Relaxed structures from a DFT study of an O vacancy holding one H in amorphous InGaZnO4 of low density (4.75 g/cm³)

They can include metastable forms and reference structures, such as a clean host or a free molecule. Learned potentials proposed many of the starting structures, and made any amorphous part.

A periodic cell (24 Ga, 1 H, 24 In, 95 O and 24 Zn atoms, charge +1), relaxed in r2SCAN:
168
Lattice="13.9141 0 0 0 13.9141 0 0 0 13.9141" pbc="T T T"
O 12.012 2.182 0.005
O 3.451 5.608 0.218
Zn 4.783 1.502 0.307
O 11.075 8.839 0.266
Zn 2.217 9.787 0.423
O 6.8 1.472 0.533
In 7.372 7.17 0.504
O 6.49 12.274 0.467
In 5.212 4.665 0.646
O 4.064 13.635 0.605
O 6.873 9.129 0.685
In 13.295 8.397 0.778
In 11.201 10.946 0.777
O 0.273 5.519 0.866
O 9.093 11.236 0.964
O 1.439 8.184 1.094
Zn 9.364 4.787 1.228
O 13.193 10.472 1.196
Zn 2.054 6.369 1.342
O 11.3 4.345 1.384
Zn 5.23 9.519 1.44
O 8.964 6.576 1.748
Ga 5.252 12.794 1.718
O 4.869 3.013 1.9
Zn 10.357 7.893 1.946
O 11.188 0.443 2.016
O 5.932 6.339 1.984
Zn 12.732 5.513 2.108
Zn 6.731 2.336 2.238
O 2.192 10.851 2.158
In 11.692 2.45 2.291
O 8.029 3.97 2.412
O 12.232 7.444 2.354
O 4.169 8.572 2.741
O 4.97 11.131 2.721
Ga 9.145 10.977 2.783
In 0.278 11.197 2.854
O 10.927 11.628 2.872
O 2.799 5.56 3.034
Zn 3.664 3.827 3.114
Zn 7.498 5.817 3.101
O 9.553 9.228 3.114
O 5.754 13.54 3.346
O 13.425 2.456 3.408
Ga 3.382 10.129 3.363
O 13.572 13.091 3.358
Ga 11.688 13.192 3.355
In 4.754 6.875 3.773
O 10.228 2.601 3.866
O 12.586 5.252 4.009
O 7.938 11.549 4.041
O 7.11 2.025 4.102
Ga 8.527 3.254 4.061
Ga 6.124 11.85 4.074
Zn 12.587 7.185 4.347
O 5.84 5.203 4.475
O 8.272 6.884 4.487
Ga 1.778 5.855 4.612
O 0.685 7.326 4.62
O 13.866 10.233 4.642
O 3.865 2.825 4.721
In 13.732 0.832 4.78
Ga 13.294 3.791 4.773
In 5.336 1.255 4.876
O 11.738 0.097 5.001
In 9.442 8.437 5.002
O 2.821 9.755 5.035
O 1.112 4.279 5.236
Ga 1.157 8.981 5.244
O 3.362 6.196 5.518
O 8.428 4.252 5.579
O 11.38 8.024 5.572
O 5.444 11.102 5.608
In 10.798 1.81 5.716
O 5.683 7.648 5.775
O 4.272 13.703 5.821
O 1.437 1.158 5.895
O 12.647 2.612 6.021
In 4.594 4.422 5.985
Zn 8.384 11.497 5.993
Zn 2.161 2.863 6.07
In 7.272 6.12 6.073
O 8.21 9.548 6.322
Zn 13.818 11.421 6.275
O 1.56 12.23 6.57
O 9.122 1.573 6.821
In 6.015 9.437 6.764
Ga 5.284 12.582 6.837
O 7.081 12.816 6.835
O 5.817 1.996 6.891
Zn 3.96 7.385 6.882
O 9.794 12.453 6.877
Zn 2.562 13.86 6.872
In 7.588 3.048 6.998
Zn 11.955 8.942 7.095
O 1.132 9.152 7.085
O 12.343 10.838 7.196
O 6.15 4.838 7.349
In 2.715 10.709 7.334
O 3.392 3.51 7.433
O 8.519 6.739 7.722
O 4.056 9.165 7.663
In 8.579 13.81 7.872
Ga 4.46 2.217 8.209
Zn 8.515 8.642 8.202
O 4.228 11.988 8.204
In 10.76 11.433 8.355
O 3.478 0.724 8.513
O 10.275 9.311 8.495
O 4.041 6.619 8.638
O 6.801 9.444 8.736
O 8.422 3.662 8.757
O 12.839 8.471 8.843
Ga 0.627 9.09 8.861
Ga 8.595 5.484 9.061
In 5.36 5.278 9.31
O 1.512 10.71 9.271
Zn 3.518 8.193 9.501
O 7.579 0.655 9.566
O 5.393 3.022 9.655
O 9.331 12.507 9.691
Ga 11.498 9.103 9.921
In 4.318 13.317 9.942
Zn 7.508 2.508 9.967
O 1.621 8.08 10.021
Ga 5.961 10.268 10.12
O 6.145 12.091 10.12
O 7.141 5.857 10.175
O 11.596 10.915 10.284
O 9.778 5.332 10.472
O 4.097 9.821 10.511
Ga 7.672 12.996 10.52
Ga 2.36 10.742 10.876
H 4.969 0.584 11.134
O 4.484 4.99 11.239
Zn 11.302 6.053 11.221
O 11.152 7.943 11.253
O 3.15 12.303 11.436
Ga 5.276 3.328 11.543
In 10.174 11.77 11.558
O 7.176 3.215 11.725
In 8.188 5.278 11.931
Ga 1.43 7.975 11.865
O 6.286 9.696 11.885
O 1.531 5.972 11.973
O 3.516 7.723 12.146
O 9.283 10.019 12.231
O 8.172 12.488 12.2
Ga 3.34 5.861 12.34
Ga 4.538 9.232 12.305
O 1.698 9.811 12.334
O 12.334 4.986 12.426
O 13.653 7.658 12.727
Ga 10.056 8.435 12.657
O 8.842 7.113 12.859
Ga 0.01 5.809 13.007
O 4.539 2.998 13.127
Zn 3.872 12.286 13.184
O 11.366 12.403 13.157
O 9.174 0.873 13.287
Zn 8.125 2.464 13.273
O 9.48 4.004 13.289
In 7.592 10.676 13.375
Ga 11.348 3.808 13.461
O 6.776 5.408 13.468
O 4.097 10.31 13.775
In 11.035 0.381 13.859
Zn 7.715 13.669 13.855

A periodic cell (24 Ga, 1 H, 24 In, 95 O and 24 Zn atoms, charge +1), relaxed in HSE06:
168
Lattice="13.9141 0 0 0 13.9141 0 0 0 13.9141" pbc="T T T"
O 3.455 5.624 0.197
Zn 4.787 1.515 0.296
O 11.077 8.845 0.262
Zn 2.209 9.771 0.423
O 6.8 1.474 0.526
In 7.376 7.163 0.508
O 6.519 12.263 0.503
In 5.203 4.685 0.627
O 6.85 9.109 0.645
O 4.08 13.632 0.601
In 13.292 8.4 0.78
In 11.199 10.944 0.776
O 0.273 5.491 0.852
O 9.1 11.19 0.972
O 1.424 8.174 1.094
Zn 9.376 4.788 1.232
O 13.18 10.465 1.214
Zn 2.044 6.35 1.335
O 11.308 4.319 1.38
Zn 5.232 9.528 1.44
O 8.966 6.58 1.743
Ga 5.259 12.792 1.72
O 4.87 3.046 1.88
Zn 10.359 7.906 1.949
O 11.213 0.454 1.999
O 5.939 6.333 1.987
Zn 12.731 5.508 2.101
Zn 6.726 2.363 2.226
O 2.186 10.839 2.162
In 11.694 2.447 2.294
O 12.237 7.437 2.342
O 8.049 3.966 2.424
O 4.969 11.13 2.726
O 4.19 8.57 2.757
Ga 9.154 10.975 2.792
In 0.282 11.204 2.85
O 10.922 11.653 2.854
O 2.791 5.556 3.039
Zn 3.653 3.815 3.11
Zn 7.507 5.812 3.106
O 9.57 9.234 3.141
O 13.582 13.096 3.344
Ga 11.7 13.203 3.339
O 13.416 2.462 3.414
Ga 3.384 10.122 3.36
O 5.743 13.53 3.353
In 4.762 6.872 3.772
O 10.23 2.578 3.872
O 12.588 5.249 4.006
O 7.942 11.553 4.041
O 7.103 2.012 4.086
Ga 8.53 3.227 4.062
Ga 6.129 11.848 4.071
Zn 12.583 7.177 4.353
O 5.837 5.218 4.487
O 8.275 6.875 4.503
Ga 1.783 5.861 4.62
O 0.688 7.329 4.644
O 13.881 10.249 4.635
O 3.883 2.828 4.721
In 13.742 0.838 4.758
Ga 13.291 3.797 4.782
In 5.344 1.258 4.885
O 11.76 0.109 4.984
In 9.433 8.429 5.01
O 2.816 9.758 5.025
O 1.108 4.288 5.238
Ga 1.159 8.991 5.244
O 3.373 6.191 5.513
O 8.409 4.235 5.568
O 11.365 8.023 5.574
O 5.476 11.109 5.619
In 10.81 1.801 5.718
O 5.693 7.653 5.784
O 4.29 13.712 5.829
O 1.433 1.16 5.877
O 12.638 2.624 6.024
In 4.6 4.421 5.981
Zn 8.377 11.503 6.004
Zn 2.151 2.87 6.076
In 7.268 6.115 6.076
O 8.21 9.545 6.32
Zn 13.815 11.404 6.291
O 1.556 12.222 6.602
O 9.14 1.571 6.823
In 6.008 9.436 6.764
Ga 5.293 12.586 6.842
O 5.829 2.011 6.891
Zn 3.974 7.379 6.885
O 9.791 12.447 6.91
O 7.086 12.83 6.857
Zn 2.56 13.859 6.862
In 7.6 3.046 6.998
Zn 11.93 8.94 7.107
O 1.119 9.172 7.083
O 12.331 10.836 7.214
O 6.145 4.842 7.345
O 3.402 3.509 7.422
In 2.707 10.714 7.361
O 8.504 6.732 7.731
O 4.045 9.173 7.652
In 8.589 13.817 7.875
Ga 4.466 2.223 8.208
Zn 8.505 8.642 8.201
O 4.224 11.999 8.201
In 10.762 11.43 8.376
O 3.486 0.732 8.511
O 10.264 9.316 8.515
O 4.064 6.629 8.643
O 8.418 3.658 8.749
O 6.785 9.456 8.729
O 12.829 8.466 8.852
Ga 0.616 9.083 8.855
Ga 8.591 5.475 9.063
In 5.367 5.28 9.305
O 1.498 10.697 9.277
Zn 3.505 8.197 9.498
O 7.622 0.651 9.576
O 5.391 3.029 9.654
O 9.343 12.498 9.713
Ga 11.493 9.101 9.93
In 4.301 13.318 9.938
Zn 7.515 2.506 9.972
O 1.607 8.076 10.014
Ga 5.953 10.282 10.115
O 6.144 12.101 10.112
O 7.141 5.838 10.178
O 11.588 10.907 10.299
O 9.769 5.33 10.474
O 4.087 9.833 10.508
Ga 7.678 12.987 10.52
Ga 2.344 10.743 10.878
H 4.961 0.573 11.122
O 4.483 5 11.227
Zn 11.31 6.042 11.196
O 11.146 7.936 11.256
O 3.123 12.31 11.426
Ga 5.28 3.347 11.537
In 10.168 11.76 11.568
O 7.177 3.221 11.724
In 8.187 5.285 11.935
Ga 1.418 7.973 11.857
O 6.271 9.718 11.877
O 1.526 5.974 11.965
O 3.51 7.732 12.132
O 9.28 10.017 12.239
O 8.166 12.482 12.203
Ga 3.334 5.872 12.321
Ga 4.532 9.241 12.296
O 1.683 9.807 12.327
O 12.337 4.978 12.417
O 13.657 7.649 12.742
Ga 10.054 8.433 12.658
O 8.838 7.114 12.862
Ga 0.01 5.8 13.001
O 4.535 3.007 13.11
Zn 3.827 12.293 13.183
O 11.349 12.403 13.166
O 9.189 0.868 13.303
Zn 8.137 2.457 13.261
O 9.488 4.007 13.289
In 7.593 10.672 13.379
Ga 11.353 3.799 13.451
O 6.777 5.414 13.469
In 11.051 0.386 13.847
O 4.081 10.311 13.766
O 12.022 2.175 13.896
Zn 7.72 13.67 13.863

A periodic cell (24 Ga, 24 In, 96 O and 24 Zn atoms), relaxed in r2SCAN:
168
Lattice="13.9141 0 0 0 13.9141 0 0 0 13.9141" pbc="T T T"
O 12.036 2.189 0.02
Zn 7.735 13.674 0.039
O 3.507 5.783 0.188
O 11.034 8.887 0.271
Zn 2.313 9.664 0.425
O 6.398 12.33 0.4
Zn 4.845 1.619 0.462
In 7.421 7.215 0.53
O 6.847 1.515 0.609
O 4.016 13.791 0.637
In 5.207 4.75 0.67
In 11.146 11.007 0.69
In 13.234 8.452 0.782
O 7.015 9.186 0.766
O 0.287 5.443 0.891
O 9.05 11.403 0.969
O 1.357 8.145 1.072
O 13.15 10.523 1.145
Zn 9.392 4.794 1.269
O 11.316 4.326 1.426
Zn 2.043 6.357 1.352
Zn 5.292 9.366 1.469
Ga 5.142 12.768 1.663
O 8.991 6.58 1.771
Zn 10.353 7.927 1.948
O 11.235 0.431 2.024
O 4.937 3.11 1.963
O 5.97 6.377 2.034
Zn 12.747 5.506 2.139
O 2.206 10.783 2.139
Zn 6.796 2.396 2.292
In 11.696 2.435 2.34
O 12.22 7.433 2.351
O 8.096 3.985 2.492
O 4.964 11.113 2.68
O 4.209 8.535 2.829
Ga 9.146 11.017 2.768
In 0.295 11.185 2.793
O 10.945 11.615 2.839
O 2.778 5.543 3.039
Zn 7.527 5.826 3.134
O 9.505 9.253 3.09
Zn 3.688 3.853 3.17
O 5.707 13.539 3.286
O 13.441 2.448 3.438
Ga 3.409 10.113 3.358
O 13.607 13.066 3.376
Ga 11.721 13.16 3.354
O 10.253 2.536 3.943
In 4.802 6.86 3.862
O 12.574 5.235 4.04
O 7.949 11.598 4.026
Ga 6.133 11.857 4.002
O 7.155 2.01 4.143
Ga 8.576 3.245 4.134
Zn 12.577 7.174 4.36
O 5.872 5.156 4.513
O 8.334 6.831 4.539
Ga 1.789 5.827 4.637
O 0.685 7.293 4.604
O 13.863 10.202 4.575
O 3.866 2.812 4.744
In 13.74 0.821 4.808
Ga 13.274 3.768 4.816
In 5.358 1.254 4.855
O 11.767 0.036 5.017
In 9.431 8.461 4.982
O 2.806 9.753 5.024
Ga 1.147 8.957 5.207
O 1.095 4.266 5.281
O 3.381 6.154 5.542
O 11.376 8.063 5.55
O 5.489 11.091 5.549
O 8.463 4.206 5.668
In 10.774 1.688 5.801
O 5.717 7.598 5.804
O 4.304 13.709 5.801
O 1.448 1.143 5.928
O 12.626 2.556 6.036
In 4.641 4.375 6.038
Zn 8.389 11.527 5.994
Zn 2.171 2.854 6.095
In 7.316 6.081 6.129
Zn 13.839 11.433 6.162
O 8.193 9.553 6.288
O 1.581 12.195 6.521
In 6.021 9.422 6.751
Ga 5.333 12.558 6.774
Zn 2.599 13.805 6.827
O 5.8 2.041 6.873
Zn 3.961 7.354 6.931
O 9.796 12.417 6.879
O 7.107 12.832 6.884
O 9.131 1.469 6.956
In 7.633 2.966 7.069
Zn 11.922 8.978 7.096
O 1.137 9.09 7.051
O 12.448 10.846 7.199
In 2.71 10.625 7.27
O 6.177 4.82 7.409
O 3.397 3.483 7.471
O 4.094 9.135 7.648
O 8.544 6.754 7.766
O 4.162 11.963 8.04
In 8.61 13.687 8.098
Ga 4.487 2.2 8.236
Zn 8.562 8.688 8.172
O 10.307 9.391 8.447
In 10.942 11.56 8.369
O 3.496 0.71 8.54
O 4.008 6.566 8.658
O 6.828 9.421 8.719
O 8.453 3.675 8.797
O 12.829 8.473 8.837
Ga 0.624 9.082 8.824
Ga 8.587 5.499 9.103
O 1.553 10.661 9.27
In 5.338 5.241 9.356
O 9.866 12.877 9.612
O 7.549 0.677 9.681
O 5.419 2.949 9.694
Zn 3.549 8.06 9.708
In 4.226 13.153 9.79
Ga 11.485 9.137 9.906
O 6.134 12.099 9.891
Zn 7.554 2.533 10.018
O 1.556 8.013 9.993
Ga 6.01 10.291 10.086
O 7.119 5.841 10.211
O 11.607 10.892 10.36
O 9.766 5.338 10.523
O 4.136 9.877 10.511
Ga 2.411 10.71 10.888
Ga 6.94 13.397 10.946
O 4.366 4.835 11.204
O 11.074 7.968 11.219
Zn 11.274 6.092 11.287
In 10.074 11.934 11.438
O 3.066 12.368 11.367
O 5.288 0.201 11.502
Ga 5.266 3.247 11.585
O 3.933 7.583 11.721
O 7.174 3.23 11.778
Ga 1.179 7.987 11.786
O 6.366 9.763 11.849
In 8.179 5.299 11.967
O 1.543 6.111 12.078
O 8.054 12.563 12.132
Ga 3.393 5.922 12.29
Ga 4.653 9.163 12.268
O 1.756 9.688 12.307
O 9.319 10.158 12.285
O 12.329 4.986 12.449
Ga 10.025 8.524 12.629
O 13.487 7.636 12.726
Zn 4.136 13.157 12.768
O 8.853 7.163 12.86
Ga 13.901 5.816 13.065
O 11.313 12.452 13.087
O 4.556 3.055 13.211
Zn 8.134 2.473 13.309
O 9.486 4.02 13.329
O 9.173 0.879 13.362
In 7.572 10.747 13.373
Ga 11.352 3.807 13.492
O 6.783 5.47 13.498
In 11.057 0.398 13.859
O 4.17 9.862 13.862

A periodic cell (24 Ga, 1 H, 24 In, 95 O and 24 Zn atoms, net moment 1 μB), relaxed in r2SCAN:
168
Lattice="13.9141 0 0 0 13.9141 0 0 0 13.9141" pbc="T T T"
O 11.997 2.247 0.095
O 6.246 9.034 0.087
O 3.632 5.925 0.2
O 11.022 8.802 0.257
Zn 2.309 10.127 0.277
Zn 4.798 1.478 0.415
O 6.449 12.355 0.365
O 6.862 1.612 0.512
In 7.3 7.243 0.538
O 1.514 8.309 0.453
In 11.031 10.922 0.636
O 4.103 13.634 0.653
In 13.273 8.458 0.758
O 0.334 5.756 0.906
O 8.899 10.835 1.034
O 13.06 10.502 1.164
Zn 9.355 4.89 1.312
Zn 2.202 6.589 1.339
O 11.312 4.435 1.461
O 4.85 3.218 1.551
O 8.962 6.704 1.736
Ga 5.209 12.66 1.729
Zn 5.359 9.04 1.774
O 11.019 0.525 2.043
Zn 10.416 7.929 1.991
Zn 6.678 2.708 2.108
O 2.086 10.871 2.131
Zn 12.805 5.554 2.157
In 11.541 2.516 2.386
O 6.255 7.346 2.433
O 12.306 7.503 2.381
O 8.024 4.176 2.548
O 3.789 8.437 2.724
O 4.995 10.926 2.698
O 10.793 11.675 2.72
Ga 9.119 10.832 2.849
In 0.154 11.222 2.813
O 2.837 5.675 3.031
Zn 4.07 4.07 3.067
Zn 7.551 6.064 3.19
O 9.656 9.152 3.292
Ga 3.284 10.117 3.291
O 13.423 13.098 3.314
Ga 11.539 13.211 3.314
O 13.321 2.475 3.408
O 5.708 13.369 3.36
O 6.996 2.046 3.912
In 4.669 6.94 3.941
O 10.107 2.626 3.985
O 12.524 5.256 4.04
Ga 8.39 3.266 4.135
O 7.887 11.399 4.052
Ga 6.086 11.713 4.106
O 5.596 5.068 4.183
Zn 12.602 7.183 4.393
O 3.911 2.784 4.567
Ga 1.809 5.796 4.604
O 0.708 7.281 4.562
O 13.858 10.196 4.591
O 8.471 6.655 4.737
In 13.582 0.837 4.755
In 5.356 1.171 4.804
Ga 13.219 3.779 4.803
O 11.6 0.066 4.985
O 2.802 9.732 4.999
O 1.06 4.243 5.189
In 9.486 8.345 5.162
Ga 1.139 8.93 5.204
O 3.34 6.087 5.633
O 5.429 10.973 5.648
O 1.388 1.106 5.727
O 8.189 4.08 5.739
O 11.452 8.001 5.671
In 10.647 1.73 5.82
Zn 2.21 2.792 5.807
O 4.297 13.639 5.798
O 5.707 7.423 5.857
O 12.535 2.556 6.006
In 4.688 4.269 5.974
Zn 8.343 11.421 5.99
Zn 13.891 11.379 6.231
In 7.352 6.017 6.309
O 8.156 9.455 6.348
O 1.661 12.129 6.423
O 7.095 12.945 6.569
Zn 2.536 13.813 6.654
O 5.707 2.023 6.833
In 5.983 9.268 6.78
Ga 5.36 12.543 6.815
O 9.723 12.248 6.94
O 9.06 1.378 7.016
O 1.133 9.053 7.047
Zn 3.928 7.104 7.134
In 7.548 2.837 7.242
Zn 11.957 8.957 7.193
In 2.809 10.564 7.157
O 3.316 3.391 7.316
O 12.511 10.826 7.294
O 6.076 4.797 7.486
O 4.038 8.97 7.657
O 8.613 6.747 7.858
O 4.332 11.791 8.114
In 8.486 13.504 8.108
Ga 4.343 2.13 8.176
Zn 8.545 8.716 8.274
O 3.36 0.611 8.418
In 10.976 11.572 8.415
O 10.328 9.372 8.49
O 6.724 9.235 8.742
O 8.58 3.681 8.794
Ga 0.627 9.179 8.816
O 4.012 6.527 8.948
O 12.881 8.473 8.95
O 1.535 10.839 9.073
Ga 8.631 5.496 9.192
O 6.917 12.055 9.374
O 7.539 0.764 9.604
In 5.294 5.092 9.608
O 9.989 13.016 9.596
O 5.178 2.894 9.686
In 3.524 12.92 9.722
Zn 3.799 8.21 9.768
Ga 6.047 10.522 9.875
Ga 11.491 9.148 9.973
Zn 8.181 2.447 10.156
O 7.128 5.82 10.238
O 1.707 8.515 10.233
O 4.184 10.108 10.402
O 11.587 10.908 10.407
O 9.766 5.296 10.642
Ga 2.333 10.384 10.678
Ga 6.843 13.31 10.726
O 10.951 7.942 11.203
O 5.009 13.013 11.22
Zn 11.298 6.094 11.325
Ga 5.645 2.348 11.407
In 10.031 12.028 11.405
O 4.572 5.099 11.617
O 6.423 10.109 11.65
H 6.313 0.927 11.744
O 7.34 3.245 11.7
O 3.885 8.022 11.926
In 8.113 5.349 12.037
O 1.569 6.338 12.068
Ga 1.216 8.252 12.146
O 7.99 12.635 12.06
Ga 3.41 6.297 12.321
O 1.535 10.107 12.311
O 9.382 10.225 12.314
O 12.394 5.018 12.48
Ga 4.93 9.422 12.485
Ga 9.964 8.53 12.64
O 13.38 7.721 12.675
O 4.491 2.572 12.78
O 8.641 7.297 12.828
Ga 0.019 5.941 13.04
Zn 4.603 12.487 13.007
O 9.206 0.955 13.159
O 11.162 12.474 13.164
Zn 8.234 2.581 13.35
In 7.573 10.781 13.289
O 9.521 4.121 13.381
Ga 11.379 3.885 13.547
O 4.051 10.687 13.513
In 4.99 4.411 13.683
Zn 7.639 13.838 13.689
O 6.862 5.319 13.756
In 11.014 0.456 13.879

A periodic cell (24 Ga, 1 H, 24 In, 95 O and 24 Zn atoms, net moment 1 μB), relaxed in HSE06:
168
Lattice="13.9141 0 0 0 13.9141 0 0 0 13.9141" pbc="T T T"
O 12.017 2.231 0.048
O 6.266 9.027 0.107
O 3.581 5.933 0.179
O 11.02 8.846 0.257
Zn 2.295 10.004 0.293
Zn 4.782 1.491 0.406
O 6.435 12.34 0.364
O 6.846 1.613 0.514
In 7.303 7.219 0.523
In 11.048 10.951 0.65
O 4.105 13.634 0.652
O 1.452 8.317 0.804
In 13.282 8.497 0.809
O 0.339 5.647 0.904
O 8.915 10.888 1.021
O 13.061 10.539 1.182
Zn 9.376 4.876 1.31
Zn 2.164 6.556 1.383
O 4.838 3.244 1.542
O 11.319 4.389 1.456
O 8.975 6.693 1.71
Ga 5.21 12.674 1.733
Zn 5.436 9.046 1.831
O 11.078 0.522 2.021
Zn 10.406 7.948 1.975
Zn 6.663 2.724 2.1
O 2.14 10.921 2.131
Zn 12.794 5.543 2.152
In 11.558 2.5 2.389
O 6.283 7.314 2.421
O 12.286 7.485 2.367
O 8.039 4.169 2.546
O 5.029 10.945 2.703
O 10.796 11.697 2.723
O 3.879 8.465 2.802
Ga 9.123 10.863 2.836
In 0.217 11.26 2.787
Zn 4.058 4.065 3.079
O 2.835 5.673 3.061
Zn 7.601 6.068 3.181
O 9.621 9.169 3.269
Ga 3.313 10.139 3.291
O 13.453 13.11 3.318
Ga 11.573 13.216 3.307
O 13.319 2.486 3.423
O 5.705 13.385 3.362
O 6.981 2.051 3.905
O 10.106 2.591 3.976
O 12.522 5.258 4.043
In 4.699 6.928 3.955
Ga 8.394 3.244 4.122
O 7.908 11.434 4.051
Ga 6.109 11.739 4.103
O 5.585 5.061 4.203
Zn 12.596 7.179 4.396
O 3.91 2.788 4.585
Ga 1.812 5.815 4.629
O 0.707 7.296 4.599
O 13.863 10.229 4.551
In 13.601 0.852 4.747
O 8.476 6.662 4.749
In 5.347 1.192 4.81
Ga 13.218 3.793 4.819
O 11.632 0.081 4.973
O 2.784 9.793 4.988
In 9.47 8.363 5.133
O 1.051 4.266 5.211
Ga 1.138 8.966 5.173
O 3.35 6.09 5.641
O 11.427 8.03 5.649
O 5.473 10.993 5.648
O 1.386 1.118 5.734
O 8.195 4.072 5.718
In 10.663 1.727 5.812
Zn 2.197 2.81 5.831
O 4.313 13.656 5.804
O 5.73 7.434 5.854
O 12.526 2.573 6.011
In 4.682 4.278 5.983
Zn 8.35 11.437 6.003
Zn 13.875 11.367 6.21
In 7.354 6.007 6.303
O 8.162 9.459 6.339
O 1.635 12.144 6.462
O 7.113 12.947 6.613
Zn 2.537 13.816 6.659
O 5.723 2.023 6.844
In 5.986 9.278 6.768
Ga 5.373 12.556 6.816
O 9.084 1.384 7.012
O 1.114 9.119 7.013
O 9.741 12.245 6.964
Zn 3.938 7.121 7.125
In 7.562 2.834 7.215
Zn 11.915 8.95 7.202
In 2.802 10.589 7.153
O 3.329 3.395 7.323
O 12.532 10.808 7.339
O 6.079 4.8 7.47
O 4.037 8.994 7.612
O 8.595 6.723 7.863
O 4.303 11.826 8.089
In 8.52 13.517 8.116
Ga 4.354 2.136 8.181
Zn 8.531 8.691 8.261
O 3.367 0.626 8.437
In 10.989 11.569 8.431
O 10.31 9.365 8.502
O 6.709 9.227 8.732
O 8.561 3.66 8.786
Ga 0.576 9.249 8.758
O 4.038 6.53 8.929
O 12.869 8.472 8.96
O 1.513 10.859 9.106
Ga 8.604 5.469 9.188
O 6.895 12.028 9.39
O 7.553 0.73 9.618
In 5.277 5.087 9.617
O 10.004 13.001 9.61
O 5.177 2.904 9.691
Zn 3.862 8.212 9.742
In 3.541 12.931 9.722
Ga 6.047 10.496 9.889
Ga 11.467 9.136 9.975
O 1.673 8.486 10.118
Zn 8.175 2.425 10.151
O 7.112 5.79 10.244
O 4.172 10.107 10.349
O 11.576 10.89 10.413
O 9.744 5.288 10.632
Ga 2.344 10.346 10.668
Ga 6.839 13.282 10.729
O 10.978 7.936 11.228
O 5 13.016 11.234
Zn 11.283 6.071 11.304
Ga 5.637 2.357 11.411
In 10.031 12.014 11.412
O 4.512 5.09 11.603
H 6.293 0.93 11.738
O 7.346 3.232 11.695
O 6.398 10.113 11.671
O 3.973 7.994 11.867
Ga 1.063 8.198 11.886
In 8.108 5.337 12.034
O 1.538 6.359 12.047
O 7.995 12.633 12.066
Ga 3.387 6.322 12.306
O 1.54 9.951 12.286
O 9.353 10.209 12.286
O 12.39 5.02 12.479
Ga 4.95 9.384 12.531
Ga 9.966 8.533 12.645
O 13.385 7.715 12.73
O 4.483 2.591 12.777
O 8.655 7.282 12.83
Zn 4.563 12.455 13.015
Ga 0.016 5.928 13.071
O 9.21 0.939 13.214
O 11.167 12.475 13.156
Zn 8.231 2.563 13.34
In 7.578 10.792 13.285
O 9.527 4.111 13.378
Ga 11.386 3.865 13.533
O 4.004 10.641 13.493
In 4.943 4.43 13.672
O 6.82 5.331 13.714
Zn 7.63 13.831 13.711
In 11.036 0.456 13.861
